Relaxed structures: Ba2HgO2Br2

In Ba2HgO2Br2, a fraction x of the O atoms was replaced by S. Every composition used one cell of 7 atoms with 2 of these sites, and the atoms and the lattice relaxed.

Ba2HgO2Br2 (C2/m), relaxed in mBEEF (VASP):
{"group": "C2/m", "cell": {"a": 12.227, "b": 4.333, "c": 8.544, "beta": 121.55}, "sites": [["Ba", "4i", 0.1956, 0, 0.7635], ["Br", "4i", 0.0763, 0.5, 0.3662], ["Hg", "2a", 0, 0, 0], ["O", "4i", 0.1828, 0, 0.0644]]}

Ba2HgO2Br2 (C2/m), relaxed in HISS+SOC (our DFT code):
{"group": "C2/m", "cell": {"a": 12.139, "b": 4.271, "c": 8.355, "beta": 121.63}, "sites": [["Ba", "4i", 0.1942, 0, 0.7608], ["Br", "4i", 0.0752, 0.5, 0.3637], ["Hg", "2a", 0, 0, 0], ["O", "4i", 0.1808, 0, 0.064]]}

Ba2HgSOBr2 (Cm), relaxed in PBEsol (our DFT code):
{"group": "Cm", "cell": {"a": 13.889, "b": 4.347, "c": 8.286, "beta": 123.16}, "sites": [["Ba", "2a", 0.2211, 0, 0.7456], ["Ba", "2a", 0.3404, 0.5, 0.2727], ["Br", "2a", 0.0596, 0.5, 0.3779], ["Br", "2a", 0.4013, 0, 0.6179], ["Hg", "2a", 0.4856, 0.5, 0.993], ["O", "2a", 0.3252, 0.5, 0.9402], ["S", "2a", 0.1667, 0, 0.0527]]}

Ba2HgSOBr2 (Cm), relaxed in r2SCAN (our DFT code):
{"group": "Cm", "cell": {"a": 14.009, "b": 4.403, "c": 8.454, "beta": 123.1}, "sites": [["Ba", "2a", 0.2215, 0, 0.7479], ["Ba", "2a", 0.3396, 0.5, 0.2709], ["Br", "2a", 0.0619, 0.5, 0.3802], ["Br", "2a", 0.3995, 0, 0.6146], ["Hg", "2a", 0.4857, 0.5, 0.9936], ["O", "2a", 0.3264, 0.5, 0.9417], ["S", "2a", 0.1655, 0, 0.0511]]}

Ba2HgSOBr2 (Cm), relaxed in mBEEF (VASP):
{"group": "Cm", "cell": {"a": 14.231, "b": 4.445, "c": 8.651, "beta": 123.54}, "sites": [["Ba", "2a", 0.2276, 0, 0.7542], ["Ba", "2a", 0.3379, 0.5, 0.2667], ["Br", "2a", 0.0625, 0.5, 0.3979], ["Br", "2a", 0.3854, 0, 0.5954], ["Hg", "2a", 0.4894, 0.5, 0.9955], ["O", "2a", 0.3329, 0.5, 0.9481], ["S", "2a", 0.1642, 0, 0.0422]]}

Ba2HgSOBr2 (Cm), relaxed in HISS+SOC (our DFT code):
{"group": "Cm", "cell": {"a": 14.08, "b": 4.391, "c": 8.44, "beta": 123.38}, "sites": [["Ba", "2a", 0.2241, 0, 0.7507], ["Ba", "2a", 0.3392, 0.5, 0.2685], ["Br", "2a", 0.0598, 0.5, 0.3867], ["Br", "2a", 0.3938, 0, 0.608], ["Hg", "2a", 0.4874, 0.5, 0.9937], ["O", "2a", 0.3314, 0.5, 0.9442], ["S", "2a", 0.1643, 0, 0.0483]]}

Ba2HgS2Br2 (C2/m), relaxed in PBEsol (our DFT code):
{"group": "C2/m", "cell": {"a": 14.899, "b": 4.762, "c": 8.262, "beta": 119.84}, "sites": [["Ba", "4i", 0.2154, 0, 0.7181], ["Br", "4i", 0.1105, 0.5, 0.4097], ["Hg", "2a", 0, 0, 0], ["S", "4i", 0.163, 0, 0.0328]]}

Ba2HgS2Br2 (C2/m), relaxed in r2SCAN (our DFT code):
{"group": "C2/m", "cell": {"a": 15.134, "b": 4.816, "c": 8.392, "beta": 119.99}, "sites": [["Ba", "4i", 0.2158, 0, 0.7199], ["Br", "4i", 0.1106, 0.5, 0.4101], ["Hg", "2a", 0, 0, 0], ["S", "4i", 0.1609, 0, 0.031]]}

Ba2HgS2Br2 (C2/m), relaxed in mBEEF (VASP):
{"group": "C2/m", "cell": {"a": 15.204, "b": 4.863, "c": 8.487, "beta": 117.66}, "sites": [["Ba", "4i", 0.2214, 0, 0.7272], ["Br", "4i", 0.1169, 0.5, 0.434], ["Hg", "2a", 0, 0, 0], ["S", "4i", 0.1592, 0, 0.0316]]}

Ba2HgS2Br2 (C2/m), relaxed in HISS+SOC (our DFT code):
{"group": "C2/m", "cell": {"a": 15.12, "b": 4.829, "c": 8.392, "beta": 117.97}, "sites": [["Ba", "4i", 0.2202, 0, 0.7263], ["Br", "4i", 0.1178, 0.5, 0.4298], ["Hg", "2a", 0, 0, 0], ["S", "4i", 0.1593, 0, 0.0331]]}
